Relaxed structures from a DFT study of Sb on S's site in free-standing monolayer 2H-WS2

They can include metastable forms and reference structures, such as a clean host or a free molecule. Learned potentials proposed many of the starting structures, and made any amorphous part.

A slab (S71SbW36, charge -1), relaxed in r2SCAN+rVV10:
108
Lattice="19.0199 0 0 -9.5099 16.4717 0 0 0 19" pbc="T T F"
S 3.169 1.821 7.709
S 6.341 1.826 7.686
S 9.51 1.827 7.681
S 12.679 1.826 7.683
S 15.853 1.821 7.706
S -1.576 4.578 7.706
S 1.577 4.578 7.708
S 4.752 4.573 7.687
S 7.924 4.573 7.681
S 11.095 4.573 7.68
S 14.268 4.574 7.685
S -3.167 7.323 7.683
S 0.001 7.318 7.691
S 3.168 7.323 7.685
S 6.339 7.32 7.681
S 9.51 7.32 7.679
S 12.682 7.321 7.68
S -4.753 10.067 7.681
S -1.583 10.067 7.683
S 1.584 10.067 7.683
S 4.754 10.066 7.681
S 7.925 10.066 7.68
S 11.096 10.067 7.681
S -6.335 12.812 7.685
S -3.168 12.812 7.684
S 0 12.811 7.682
S 3.169 12.811 7.682
S 6.337 12.812 7.683
S 9.511 12.814 7.686
S -7.918 15.562 7.709
S -4.757 15.557 7.693
S -1.585 15.554 7.684
S 1.585 15.554 7.682
S 4.758 15.557 7.69
S 7.92 15.562 7.707
S 0.001 1.83 7.782
W 7.928 2.743 9.245
W 11.093 2.743 9.243
W 14.256 2.743 9.247
W -3.173 5.499 9.248
W 6.341 5.491 9.244
W 9.51 5.49 9.242
W 12.679 5.49 9.242
W -4.754 8.238 9.243
W -1.584 8.241 9.248
W 1.585 8.241 9.249
W 4.755 8.238 9.244
W 7.925 8.235 9.242
W 11.095 8.235 9.242
W -6.337 10.979 9.244
W -3.168 10.981 9.245
W 0 10.983 9.245
W 3.169 10.982 9.244
W 6.338 10.979 9.243
W 9.51 10.979 9.243
W -7.918 13.719 9.25
W -1.583 13.725 9.246
W 1.584 13.725 9.245
W 4.75 13.723 9.247
W 7.92 13.719 9.249
W 0.001 16.469 9.245
W 3.166 16.468 9.247
W 4.764 2.743 9.251
W 1.608 2.759 9.293
W 17.412 2.759 9.291
W 0 5.502 9.269
W 3.173 5.499 9.25
W -4.749 13.723 9.25
W 9.51 16.445 9.292
W -6.329 16.465 9.271
W -3.164 16.468 9.25
W 6.33 16.465 9.267
S 3.196 1.828 10.833
S 6.349 1.828 10.812
S 9.511 1.828 10.807
S 12.673 1.828 10.809
S 15.824 1.828 10.83
S -1.597 4.599 10.831
S 1.596 4.6 10.832
S 4.76 4.579 10.809
S 7.927 4.575 10.805
S 11.094 4.575 10.804
S 14.26 4.578 10.807
S -3.172 7.328 10.81
S 0 7.337 10.818
S 3.173 7.329 10.811
S 6.341 7.322 10.805
S 9.51 7.32 10.804
S 12.679 7.321 10.804
S -4.754 10.066 10.807
S -1.584 10.07 10.809
S 1.586 10.071 10.809
S 4.755 10.067 10.806
S 7.925 10.064 10.805
S 11.096 10.064 10.805
S -6.334 12.804 10.811
S -3.165 12.808 10.81
S 0.001 12.811 10.809
S 3.167 12.809 10.808
S 6.335 12.805 10.809
S 9.51 12.805 10.808
S -7.91 15.534 10.832
S -4.74 15.547 10.82
S 4.741 15.548 10.817
S 7.91 15.534 10.831
S -1.58 15.553 10.81
S 1.582 15.553 10.808
Sb 0 1.83 11.321

A slab (S71SbW36, charge -1), relaxed in HSE06:
108
Lattice="18.9535 0 0 -9.4768 16.4142 0 0 0 19" pbc="T T F"
S 3.156 1.816 7.717
S 6.317 1.82 7.69
S 9.477 1.821 7.685
S 12.636 1.819 7.691
S 15.797 1.815 7.718
S -1.571 4.562 7.718
S 1.571 4.562 7.717
S 4.734 4.557 7.692
S 7.896 4.557 7.683
S 11.058 4.557 7.683
S 14.219 4.557 7.693
S -3.155 7.297 7.69
S 0 7.291 7.701
S 3.155 7.297 7.69
S 6.315 7.295 7.683
S 9.477 7.295 7.68
S 12.638 7.295 7.683
S -4.736 10.032 7.685
S -1.578 10.031 7.688
S 1.578 10.031 7.689
S 4.736 10.033 7.685
S 7.896 10.033 7.683
S 11.057 10.033 7.683
S -6.314 12.769 7.69
S -3.158 12.768 7.688
S 0 12.767 7.687
S 3.158 12.768 7.689
S 6.314 12.769 7.691
S 9.477 12.771 7.693
S -7.892 15.509 7.717
S -4.743 15.505 7.7
S -1.58 15.501 7.688
S 1.58 15.501 7.689
S 4.743 15.505 7.701
S 7.891 15.509 7.718
S -0.001 1.824 7.792
W 7.9 2.734 9.243
W 11.054 2.734 9.243
W 6.319 5.472 9.242
W 9.477 5.471 9.238
W 12.634 5.472 9.242
W -4.738 8.21 9.243
W 4.738 8.21 9.243
W 7.897 8.207 9.238
W 11.056 8.207 9.238
W -6.315 10.942 9.243
W -3.157 10.944 9.244
W 0 10.945 9.246
W 3.157 10.944 9.245
W 6.315 10.942 9.243
W 9.477 10.941 9.242
W -4.733 13.676 9.25
W -1.578 13.678 9.246
W 1.578 13.677 9.246
W -3.154 16.411 9.25
W 0 16.412 9.245
W 4.748 2.734 9.252
W 14.205 2.734 9.253
W 1.604 2.75 9.297
W 17.349 2.75 9.298
W -3.163 5.481 9.253
W 0 5.483 9.274
W 3.163 5.481 9.252
W -1.579 8.213 9.251
W 1.579 8.213 9.251
W -7.891 13.671 9.252
W 4.733 13.676 9.251
W 7.891 13.671 9.253
W -6.308 16.409 9.274
W 3.154 16.411 9.251
W 6.308 16.408 9.275
W 9.477 16.386 9.297
S 3.188 1.823 10.832
S 6.328 1.823 10.806
S 9.476 1.823 10.801
S 12.625 1.823 10.807
S 15.765 1.823 10.833
S -1.593 4.586 10.832
S 1.593 4.586 10.832
S 4.746 4.564 10.804
S 7.9 4.561 10.797
S 11.053 4.561 10.798
S 14.208 4.564 10.805
S -3.163 7.305 10.807
S 0 7.313 10.817
S 3.163 7.305 10.807
S 6.32 7.297 10.798
S 9.477 7.295 10.795
S 12.633 7.297 10.798
S -4.738 10.031 10.801
S -1.58 10.037 10.805
S 1.58 10.037 10.806
S 4.738 10.031 10.801
S 7.897 10.028 10.798
S 11.057 10.028 10.798
S -6.312 12.759 10.806
S -3.154 12.764 10.805
S 0 12.767 10.804
S 3.154 12.764 10.806
S 6.312 12.758 10.807
S 9.477 12.758 10.805
S -7.881 15.477 10.832
S -4.723 15.493 10.816
S -1.575 15.5 10.805
S 1.574 15.5 10.806
S 4.723 15.493 10.817
S 7.882 15.478 10.833
Sb 0 1.824 11.32

A slab (S71SbW36, charge -2, net moment 1 μB), relaxed in r2SCAN+rVV10:
108
Lattice="19.0199 0 0 -9.5099 16.4717 0 0 0 19" pbc="T T F"
S 3.165 1.822 7.711
S 6.338 1.826 7.686
S 9.51 1.827 7.681
S 12.682 1.826 7.687
S 15.854 1.822 7.711
S -1.575 4.575 7.713
S 1.575 4.575 7.713
S 4.75 4.571 7.688
S 7.924 4.573 7.68
S 11.096 4.573 7.68
S 14.27 4.571 7.689
S -3.167 7.321 7.685
S 0 7.315 7.696
S 3.166 7.321 7.685
S 6.336 7.32 7.68
S 9.51 7.319 7.677
S 12.683 7.32 7.679
S -4.753 10.065 7.682
S -1.583 10.065 7.685
S 1.583 10.066 7.686
S 4.753 10.065 7.682
S 7.924 10.068 7.68
S 11.095 10.068 7.68
S -6.337 12.814 7.686
S -3.17 12.812 7.685
S 0 12.81 7.684
S 3.17 12.812 7.685
S 6.337 12.814 7.686
S 9.51 12.815 7.687
S -7.921 15.565 7.715
S -4.76 15.557 7.695
S -1.585 15.555 7.685
S 1.585 15.555 7.686
S 4.76 15.557 7.696
S 7.92 15.564 7.715
S -0.001 1.829 7.791
W 9.51 0 9.243
W 4.761 2.741 9.25
W 7.926 2.743 9.241
W 11.093 2.742 9.242
W -3.172 5.499 9.25
W 3.171 5.499 9.25
W 6.341 5.491 9.24
W 9.51 5.49 9.237
W 12.679 5.491 9.241
W -4.754 8.235 9.241
W -1.587 8.238 9.249
W 1.586 8.238 9.249
W 4.753 8.236 9.242
W 7.924 8.234 9.237
W 11.095 8.234 9.237
W -6.338 10.981 9.241
W -3.169 10.982 9.243
W 0 10.982 9.245
W 3.169 10.982 9.244
W 6.337 10.981 9.242
W 9.51 10.982 9.24
W -7.921 13.717 9.25
W -4.752 13.723 9.249
W -1.584 13.724 9.245
W 1.583 13.724 9.245
W 4.751 13.722 9.249
W -3.167 16.468 9.249
W 3.167 16.468 9.249
W 14.258 2.742 9.25
W 1.608 2.756 9.297
W 17.411 2.756 9.298
W 0 5.501 9.272
W 7.921 13.717 9.25
W 9.509 16.448 9.299
W -6.329 16.469 9.272
W 6.329 16.469 9.273
S 3.198 1.828 10.835
S 6.347 1.829 10.807
S 9.509 1.83 10.802
S 12.672 1.829 10.807
S 15.821 1.828 10.835
S -1.597 4.599 10.833
S 1.596 4.6 10.833
S 4.761 4.578 10.805
S 7.927 4.576 10.798
S 11.092 4.576 10.798
S 14.259 4.578 10.805
S -3.175 7.328 10.808
S 0 7.337 10.817
S 3.174 7.327 10.808
S 6.341 7.321 10.799
S 9.51 7.319 10.796
S 12.678 7.321 10.799
S -4.755 10.064 10.801
S -1.585 10.07 10.806
S 1.584 10.071 10.806
S 4.755 10.064 10.802
S 7.926 10.063 10.798
S 11.094 10.063 10.798
S -6.335 12.804 10.808
S -3.167 12.808 10.806
S 0 12.81 10.805
S 3.166 12.808 10.806
S 6.335 12.804 10.808
S 9.51 12.802 10.807
S -7.909 15.533 10.831
S -4.741 15.547 10.817
S 4.74 15.546 10.818
S 7.909 15.532 10.832
S -1.58 15.554 10.805
S 1.579 15.554 10.806
Sb 0 1.83 11.323

A slab (S71SbW36, charge +1, net moment 2 μB), relaxed in rev-vdW-DF2:
108
Lattice="19.0394 0 0 -9.5197 16.4886 0 0 0 19" pbc="T T F"
S 0.001 1.832 7.635
S 3.173 1.84 7.629
S 6.348 1.832 7.63
S 9.519 1.832 7.629
S 12.69 1.832 7.626
S 15.867 1.84 7.626
S -1.593 4.576 7.627
S 1.593 4.576 7.628
S 4.763 4.582 7.632
S 7.933 4.58 7.627
S 11.105 4.58 7.625
S 14.276 4.582 7.629
S -3.174 7.331 7.627
S 0 7.325 7.633
S 3.174 7.33 7.628
S 6.347 7.328 7.627
S 9.519 7.328 7.627
S 12.692 7.329 7.626
S -4.76 10.077 7.629
S -1.587 10.077 7.627
S 1.587 10.076 7.626
S 4.76 10.076 7.628
S 7.933 10.075 7.626
S 11.107 10.076 7.627
S -6.345 12.822 7.63
S -3.174 12.825 7.628
S 0 12.825 7.629
S 3.174 12.825 7.626
S 6.346 12.823 7.627
S 9.52 12.82 7.632
S -7.94 15.569 7.629
S -4.763 15.574 7.636
S -1.588 15.573 7.628
S 1.587 15.573 7.626
S 4.764 15.574 7.632
S 7.942 15.57 7.627
W 0 0.018 9.202
W 3.164 0.006 9.207
W 6.349 0.001 9.207
W 9.52 -0.001 9.204
W 12.69 0.001 9.204
W 15.876 0.006 9.203
W -1.572 2.74 9.2
W 1.572 2.74 9.202
W 4.764 2.75 9.208
W 7.933 2.749 9.206
W 11.106 2.749 9.204
W 14.275 2.75 9.204
W 0 5.485 9.204
W 3.177 5.5 9.206
W 6.351 5.499 9.204
W 9.52 5.495 9.203
W 12.688 5.499 9.203
W 15.861 5.5 9.204
W -4.762 8.244 9.204
W -1.589 8.247 9.204
W 1.589 8.247 9.205
W 4.761 8.244 9.205
W 7.933 8.244 9.204
W 11.106 8.244 9.203
W -3.172 10.993 9.204
W 0 10.991 9.204
W 3.173 10.994 9.203
W 6.348 10.991 9.205
W 9.52 10.986 9.204
W 12.692 10.991 9.206
W -4.759 13.737 9.207
W -1.588 13.742 9.205
W 1.589 13.742 9.203
W 4.76 13.738 9.204
W 7.933 13.736 9.206
W 11.107 13.735 9.207
S 3.175 1.831 10.78
S 6.351 1.831 10.784
S 9.52 1.832 10.78
S 12.689 1.831 10.781
S 15.864 1.83 10.777
S -1.586 4.583 10.777
S 1.585 4.583 10.779
S 4.765 4.584 10.782
S 7.935 4.581 10.782
S 11.105 4.581 10.78
S 14.274 4.584 10.779
S -3.175 7.332 10.781
S 0 7.325 10.777
S 3.174 7.333 10.782
S 6.348 7.33 10.782
S 9.52 7.328 10.779
S 12.691 7.329 10.781
S -4.759 10.076 10.781
S -1.585 10.078 10.781
S 1.586 10.078 10.781
S 4.76 10.077 10.78
S 7.933 10.074 10.782
S 11.106 10.074 10.782
S -6.344 12.821 10.784
S -3.171 12.824 10.783
S 0.001 12.825 10.779
S 3.173 12.825 10.781
S 6.344 12.821 10.782
S 9.519 12.817 10.782
S -7.931 15.572 10.78
S -4.763 15.574 10.78
S -1.585 15.572 10.782
S 1.587 15.572 10.781
S 4.764 15.575 10.776
S 7.931 15.573 10.778
Sb 0.001 1.832 11.375

A slab (S71SbW36, net moment 1 μB), relaxed in rev-vdW-DF2:
108
Lattice="19.0394 0 0 -9.5197 16.4886 0 0 0 19" pbc="T T F"
S 6.35 1.83 7.644
S 9.52 1.831 7.64
S 12.689 1.831 7.64
S 15.861 1.833 7.643
S 4.766 4.583 7.642
S 7.938 4.581 7.639
S 11.11 4.582 7.642
S 3.173 7.333 7.643
S 6.35 7.332 7.638
S 9.526 7.331 7.642
S 12.698 7.329 7.649
S 1.582 10.075 7.644
S 4.759 10.078 7.639
S 7.937 10.079 7.641
S 11.11 10.08 7.649
S -0.006 12.822 7.645
S 3.168 12.822 7.638
S 6.343 12.821 7.639
S -1.591 15.57 7.645
S 1.582 15.57 7.639
S 4.757 15.571 7.643
S 7.931 15.567 7.643
S 0.012 1.838 7.699
S 3.175 1.833 7.663
S -1.578 4.564 7.668
S 1.588 4.582 7.661
S 14.285 4.582 7.653
S -3.17 7.323 7.656
S -0.002 7.32 7.658
S -4.76 10.076 7.654
S -1.59 10.072 7.652
S -6.349 12.831 7.656
S -3.179 12.825 7.653
S 9.524 12.828 7.652
S -7.942 15.588 7.671
S -4.768 15.576 7.659
W 3.18 0.016 9.241
W 6.35 0 9.224
W 15.866 -0.001 9.222
W 18.999 0.005 9.236
W 7.938 2.749 9.216
W 11.105 2.748 9.216
W 14.272 2.743 9.22
W 17.439 2.711 9.234
W 4.773 2.755 9.221
W -3.171 5.493 9.233
W 0.018 5.494 9.24
W 3.185 5.505 9.22
W 6.354 5.501 9.215
W 9.523 5.497 9.216
W 12.693 5.495 9.222
W -4.758 8.243 9.229
W -1.586 8.243 9.231
W 1.588 8.248 9.223
W 4.763 8.248 9.215
W 7.936 8.246 9.216
W 11.109 8.246 9.222
W -6.346 10.995 9.229
W -3.173 10.992 9.228
W -0.001 10.992 9.222
W 3.171 10.992 9.216
W 6.346 10.991 9.215
W 9.519 10.992 9.222
W -7.935 13.743 9.234
W -4.762 13.742 9.232
W -1.588 13.74 9.223
W 1.584 13.739 9.216
W 4.754 13.735 9.215
W 7.925 13.736 9.219
W -0.002 16.487 9.217
W 3.165 16.486 9.215
W 1.605 2.762 9.262
S 3.206 1.843 10.818
S 6.357 1.835 10.796
S 9.521 1.831 10.792
S 12.684 1.826 10.793
S 15.844 1.815 10.807
S -1.577 4.565 10.802
S 1.612 4.606 10.818
S 4.774 4.589 10.794
S 7.938 4.582 10.791
S 11.105 4.579 10.794
S 14.275 4.576 10.8
S -3.172 7.327 10.807
S 0.005 7.334 10.805
S 3.181 7.337 10.795
S 6.35 7.332 10.79
S 9.52 7.329 10.793
S 12.692 7.326 10.8
S -4.76 10.076 10.804
S -1.585 10.078 10.802
S 1.588 10.079 10.797
S 4.76 10.077 10.791
S 7.931 10.075 10.793
S 11.104 10.076 10.799
S -6.348 12.826 10.808
S -3.171 12.825 10.803
S 0.001 12.825 10.796
S 3.169 12.823 10.792
S 6.337 12.819 10.792
S 9.513 12.822 10.799
S -7.942 15.587 10.803
S -4.753 15.574 10.807
S -1.583 15.572 10.798
S 1.583 15.57 10.792
S 4.751 15.567 10.79
S 7.906 15.558 10.808
Sb 0.024 1.844 11.362

A slab (S71SbW36, charge -1), relaxed in rev-vdW-DF2:
108
Lattice="19.0394 0 0 -9.5197 16.4886 0 0 0 19" pbc="T T F"
S 3.169 1.824 7.694
S 6.346 1.827 7.667
S 9.519 1.829 7.661
S 12.693 1.827 7.664
S 15.871 1.824 7.691
S -1.577 4.581 7.691
S 1.577 4.581 7.693
S 4.755 4.577 7.668
S 7.931 4.578 7.66
S 11.107 4.578 7.659
S 14.284 4.578 7.666
S -3.169 7.331 7.664
S 0 7.325 7.674
S 3.169 7.33 7.665
S 6.343 7.328 7.66
S 9.519 7.328 7.657
S 12.695 7.329 7.659
S -4.757 10.078 7.66
S -1.585 10.078 7.663
S 1.585 10.077 7.663
S 4.757 10.078 7.66
S 7.932 10.079 7.659
S 11.107 10.079 7.659
S -6.342 12.827 7.666
S -3.172 12.826 7.664
S -0.001 12.825 7.662
S 3.172 12.826 7.662
S 6.343 12.827 7.664
S 9.52 12.83 7.667
S -7.928 15.581 7.694
S -4.763 15.575 7.676
S -1.588 15.571 7.664
S 1.586 15.571 7.663
S 4.763 15.574 7.673
S 7.929 15.581 7.691
S 0 1.833 7.766
W 4.769 2.746 9.246
W 7.935 2.746 9.237
W 11.104 2.746 9.235
W 14.27 2.746 9.242
W -3.177 5.505 9.243
W 3.175 5.505 9.245
W 6.347 5.497 9.236
W 9.519 5.496 9.232
W 12.692 5.497 9.234
W -4.759 8.247 9.235
W 4.759 8.248 9.236
W 7.932 8.245 9.232
W 11.106 8.245 9.232
W -1.586 8.251 9.242
W 1.586 8.251 9.243
W -6.344 10.992 9.236
W -3.172 10.994 9.238
W 0 10.995 9.238
W 3.171 10.994 9.237
W 6.343 10.992 9.235
W 9.519 10.992 9.235
W -7.927 13.734 9.244
W -4.754 13.738 9.244
W -1.585 13.739 9.239
W 1.585 13.739 9.238
W 4.754 13.738 9.241
W 7.927 13.734 9.243
W -3.168 16.485 9.244
W 0 16.486 9.237
W 3.168 16.485 9.241
W 1.607 2.761 9.291
W 17.432 2.761 9.289
W -0.001 5.509 9.266
W -6.335 16.483 9.268
W 6.336 16.482 9.265
W 9.519 16.465 9.29
S 3.2 1.83 10.843
S 6.356 1.831 10.818
S 9.52 1.831 10.811
S 12.684 1.83 10.815
S 15.839 1.83 10.839
S -1.599 4.606 10.84
S 1.597 4.606 10.841
S 4.765 4.584 10.815
S 7.935 4.581 10.809
S 11.104 4.581 10.808
S 14.274 4.583 10.813
S -3.177 7.337 10.816
S 0 7.347 10.826
S 3.176 7.338 10.817
S 6.348 7.33 10.808
S 9.519 7.328 10.806
S 12.691 7.329 10.807
S -4.759 10.077 10.811
S -1.587 10.082 10.815
S 1.587 10.083 10.815
S 4.759 10.078 10.811
S 7.932 10.075 10.808
S 11.106 10.074 10.808
S -6.341 12.817 10.817
S -3.168 12.821 10.816
S 0.001 12.825 10.815
S 3.169 12.822 10.815
S 6.34 12.818 10.815
S 9.519 12.818 10.814
S -7.918 15.55 10.841
S -4.744 15.563 10.828
S -1.581 15.57 10.816
S 1.582 15.57 10.815
S 4.744 15.563 10.825
S 7.917 15.55 10.84
Sb -0.001 1.833 11.343
